Relaxed surfaces of LaFe2P2 (I4/mmm)

Miller indices refer to the conventional cell with roughly a = 3.8 Å, c = 10.8 Å. A slab's termination, or an adsorbate's site, needn't be the most stable one. Unless it was free, the lattice is the bulk crystal's, which may come from another functional.

A (001) slab (8 Fe, 4 La and 8 P atoms), relaxed in RPBE:
20
Lattice="3.837 0 0 0 7.674 0 0 0 26.6926" pbc="T T F"
La 0 0 8.238
P 1.918 1.907 9.417
P 1.918 5.767 9.417
Fe 1.918 0 10.626
Fe 0 1.929 10.58
Fe 1.918 3.837 10.569
Fe 0 5.745 10.58
P 0 0 11.698
P 0 3.837 11.656
La 1.918 1.923 13.346
La 1.918 5.751 13.346
P 0 0 14.994
P 0 3.837 15.036
Fe 1.918 0 16.066
Fe 0 1.929 16.113
Fe 1.918 3.837 16.124
Fe 0 5.745 16.113
P 1.918 1.907 17.276
P 1.918 5.767 17.276
La 0 0 18.455

A (001) slab with H added as an adsorbate (16 Fe, 1 H, 8 La and 16 P atoms), relaxed in RPBE with the first 26 atoms held:
41
Lattice="7.674 0 0 0 7.674 0 0 0 26.6926" pbc="T T F"
La 0 0 6.988
La 3.837 0 6.988
P 1.918 1.907 8.167
P 5.755 1.907 8.167
P 1.918 5.767 8.167
P 5.755 5.767 8.167
Fe 0 1.929 9.33
Fe 3.837 1.929 9.33
Fe 1.918 3.837 9.319
Fe 5.755 3.837 9.319
Fe 0 5.745 9.33
Fe 3.837 5.745 9.33
Fe 1.918 0 9.376
Fe 5.755 0 9.376
P 0 0 10.448
P 3.837 0 10.448
P 0 3.837 10.406
P 3.837 3.837 10.406
La 1.918 1.923 12.096
La 5.755 1.923 12.096
La 1.918 5.751 12.096
La 5.755 5.751 12.096
P 0 0 13.744
P 3.837 0 13.744
P 0 3.837 13.786
P 3.837 3.837 13.786
Fe 1.918 0 14.814
Fe 5.755 0 14.793
Fe 3.845 1.923 14.861
Fe 7.665 1.923 14.862
Fe 1.919 3.837 14.862
Fe 5.756 3.837 14.901
Fe 3.845 5.751 14.861
Fe 7.665 5.751 14.862
P 1.919 1.912 15.987
P 5.755 1.879 16.033
P 1.919 5.762 15.987
P 5.755 5.795 16.033
La 0.085 0 17.34
La 3.752 0 17.34
H 1.918 0 18.838

A (001) slab with N added as an adsorbate (16 Fe, 8 La, 1 N and 16 P atoms), relaxed in RPBE with the first 26 atoms held:
41
Lattice="7.674 0 0 0 7.674 0 0 0 26.6926" pbc="T T F"
La 0 0 6.988
La 3.837 0 6.988
P 1.918 1.907 8.167
P 5.755 1.907 8.167
P 1.918 5.767 8.167
P 5.755 5.767 8.167
Fe 0 1.929 9.33
Fe 3.837 1.929 9.33
Fe 1.918 3.837 9.319
Fe 5.755 3.837 9.319
Fe 0 5.745 9.33
Fe 3.837 5.745 9.33
Fe 1.918 0 9.376
Fe 5.755 0 9.376
P 0 0 10.448
P 3.837 0 10.448
P 0 3.837 10.406
P 3.837 3.837 10.406
La 1.918 1.923 12.096
La 5.755 1.923 12.096
La 1.918 5.751 12.096
La 5.755 5.751 12.096
P 0 0 13.744
P 3.837 0 13.744
P 0 3.837 13.786
P 3.837 3.837 13.786
Fe 1.919 0.008 14.779
Fe 5.755 0.007 14.807
Fe 0.001 1.921 14.855
Fe 3.836 1.921 14.855
Fe 1.919 3.841 14.901
Fe 5.755 3.839 14.87
Fe 0.005 5.754 14.863
Fe 3.832 5.754 14.863
P 1.919 1.898 16.026
P 5.756 1.905 16.015
P 1.919 5.767 16.015
P 5.755 5.775 16.018
La 0.026 7.599 17.331
La 3.811 7.599 17.331
N 1.919 6.258 17.642

A (001) slab with N added as an adsorbate (16 Fe, 8 La, 1 N and 16 P atoms), relaxed in RPBE with the first 26 atoms held:
41
Lattice="7.674 0 0 0 7.674 0 0 0 26.6926" pbc="T T F"
La 0 0 6.988
La 3.837 0 6.988
P 1.918 1.907 8.167
P 5.755 1.907 8.167
P 1.918 5.767 8.167
P 5.755 5.767 8.167
Fe 0 1.929 9.33
Fe 3.837 1.929 9.33
Fe 1.918 3.837 9.319
Fe 5.755 3.837 9.319
Fe 0 5.745 9.33
Fe 3.837 5.745 9.33
Fe 1.918 0 9.376
Fe 5.755 0 9.376
P 0 0 10.448
P 3.837 0 10.448
P 0 3.837 10.406
P 3.837 3.837 10.406
La 1.918 1.923 12.096
La 5.755 1.923 12.096
La 1.918 5.751 12.096
La 5.755 5.751 12.096
P 0 0 13.744
P 3.837 0 13.744
P 0 3.837 13.786
P 3.837 3.837 13.786
Fe 1.918 0 14.822
Fe 5.755 0 14.803
Fe 0.005 1.916 14.858
Fe 3.832 1.916 14.858
Fe 1.918 3.837 14.89
Fe 5.755 3.837 14.861
Fe 0.005 5.758 14.858
Fe 3.832 5.758 14.858
P 5.755 1.908 15.94
P 5.755 5.766 15.94
P 1.918 1.908 16.01
P 1.918 5.766 16.01
La 3.96 0 17.615
La 7.551 0 17.615
N 5.755 0.001 18.708
